Relaxed structures: In0.75Al0.125Ga0.125As0.5625P0.4375/In0.875Ga0.125As0.6875P0.3125 on InP(001)

Each layer is strained to the substrate's lattice, and an alloy is one quasirandom cell.

Bulk In0.75Al0.125Ga0.125As0.5625P0.4375, strained in its (001) plane (2 Al, 9 As, 2 Ga, 12 In and 7 P atoms), relaxed in r2SCAN+rVV10:
32
Lattice="8.3226 0 0 0 8.3226 0 0 0 11.7772" pbc="T T T"
In 0.04 4.248 0.692
In 4.134 4.199 0.657
In 8.32 8.239 0.73
In 4.171 8.285 0.693
As 6.225 4.183 2.185
P 6.222 8.292 2.179
As 2.115 4.274 2.308
As 2.112 8.211 2.303
In 6.194 2.033 3.674
In 2.127 2.078 3.743
In 6.157 6.281 3.72
Ga 2.177 6.247 3.786
As 0.082 6.247 5.072
As 8.305 2.074 5.192
P 4.094 6.245 5.257
As 4.175 2.074 5.37
Al 4.176 4.244 6.637
Ga 4.167 8.238 6.644
In 8.306 4.202 6.675
In 8.31 8.281 6.683
P 6.124 4.193 8.005
P 6.124 8.292 8.007
As 2.192 4.279 8.115
As 2.187 8.209 8.118
In 2.151 2.078 9.546
In 6.152 2.081 9.461
In 6.204 6.243 9.515
Al 2.113 6.248 9.596
P 0.082 6.255 10.882
P 4.074 6.252 10.939
As 8.302 2.073 10.997
P 4.171 2.073 11.054

A superlattice of the two layers (2 Al, 30 As, 6 Ga, 40 In and 18 P atoms), relaxed in r2SCAN:
96
Lattice="8.3226 0 0 0 8.3226 0 0 0 35.8379" pbc="T T T"
In 4.128 4.241 0.638
In 4.154 8.24 0.668
In 0.048 4.222 0.782
In 0.013 8.258 0.808
As 6.196 4.182 2.206
P 6.195 8.284 2.187
As 2.148 4.279 2.343
As 2.142 8.201 2.341
In 6.165 2.025 3.685
In 6.158 6.28 3.738
In 2.15 2.076 3.764
Ga 2.188 6.244 3.824
As 0.082 6.246 5.091
As 8.301 2.071 5.181
P 4.102 6.243 5.284
As 4.176 2.071 5.405
Al 4.18 4.242 6.656
In 8.307 4.192 6.681
Ga 4.171 8.232 6.664
In 8.311 8.287 6.693
P 6.125 4.19 8.015
P 6.125 8.292 8.019
As 2.193 4.278 8.123
As 2.189 8.206 8.128
In 2.157 2.076 9.547
In 6.141 2.081 9.467
In 6.195 6.24 9.52
Al 2.12 6.246 9.602
P 0.08 6.256 10.859
As 8.299 2.071 10.974
P 4.074 6.25 10.963
P 4.168 2.073 11.07
In 0.037 4.247 12.428
In 4.133 4.193 12.462
In 8.311 8.239 12.472
In 4.175 8.29 12.495
As 6.256 4.18 13.955
P 6.249 8.295 13.961
As 2.075 4.269 14.07
As 2.076 8.215 14.058
In 6.269 2.039 15.456
In 2.055 2.074 15.503
Ga 2.124 6.249 15.529
In 6.204 6.274 15.491
P 4.07 6.245 16.896
As 0.089 6.256 16.924
As 4.168 2.081 17.009
As 8.318 2.07 17.087
In 4.129 4.244 18.476
In 4.155 8.244 18.467
In 0.031 4.225 18.562
In 0.005 8.261 18.595
P 6.212 4.202 19.932
P 6.193 8.277 19.982
P 2.112 4.281 20.051
As 2.135 8.202 20.122
In 6.188 2.099 21.368
In 2.124 2.147 21.458
Ga 2.152 6.163 21.515
In 6.173 6.215 21.475
As 8.293 2.084 22.899
As 0.089 6.226 22.852
As 4.181 2.181 23.048
P 4.072 6.132 22.959
In 0.002 4.169 24.443
Ga 4.147 4.23 24.415
In 0.013 8.305 24.425
In 4.14 8.251 24.419
As 2.179 4.179 25.897
As 6.135 4.197 25.874
As 2.077 8.312 26
As 6.239 8.303 25.973
In 2.108 2.113 27.495
In 6.212 2.121 27.477
In 2.061 6.216 27.538
In 6.264 6.214 27.525
As 0.002 2.123 29.037
P 8.317 6.209 29.017
As 4.158 2.105 29.094
As 4.17 6.229 29.069
In 8.303 8.268 30.51
In 0.022 4.228 30.607
In 4.192 8.316 30.612
In 4.149 4.182 30.671
P 6.277 0 32.048
P 6.266 4.164 32.073
As 2.058 8.218 32.114
P 2.068 4.274 32.154
In 2.05 2.111 33.528
In 6.286 2.076 33.528
In 6.222 6.247 33.522
Ga 2.114 6.213 33.553
P 4.072 6.248 34.911
As 4.16 2.073 35.036
As 0.096 6.245 34.975
As 0.017 2.074 35.144
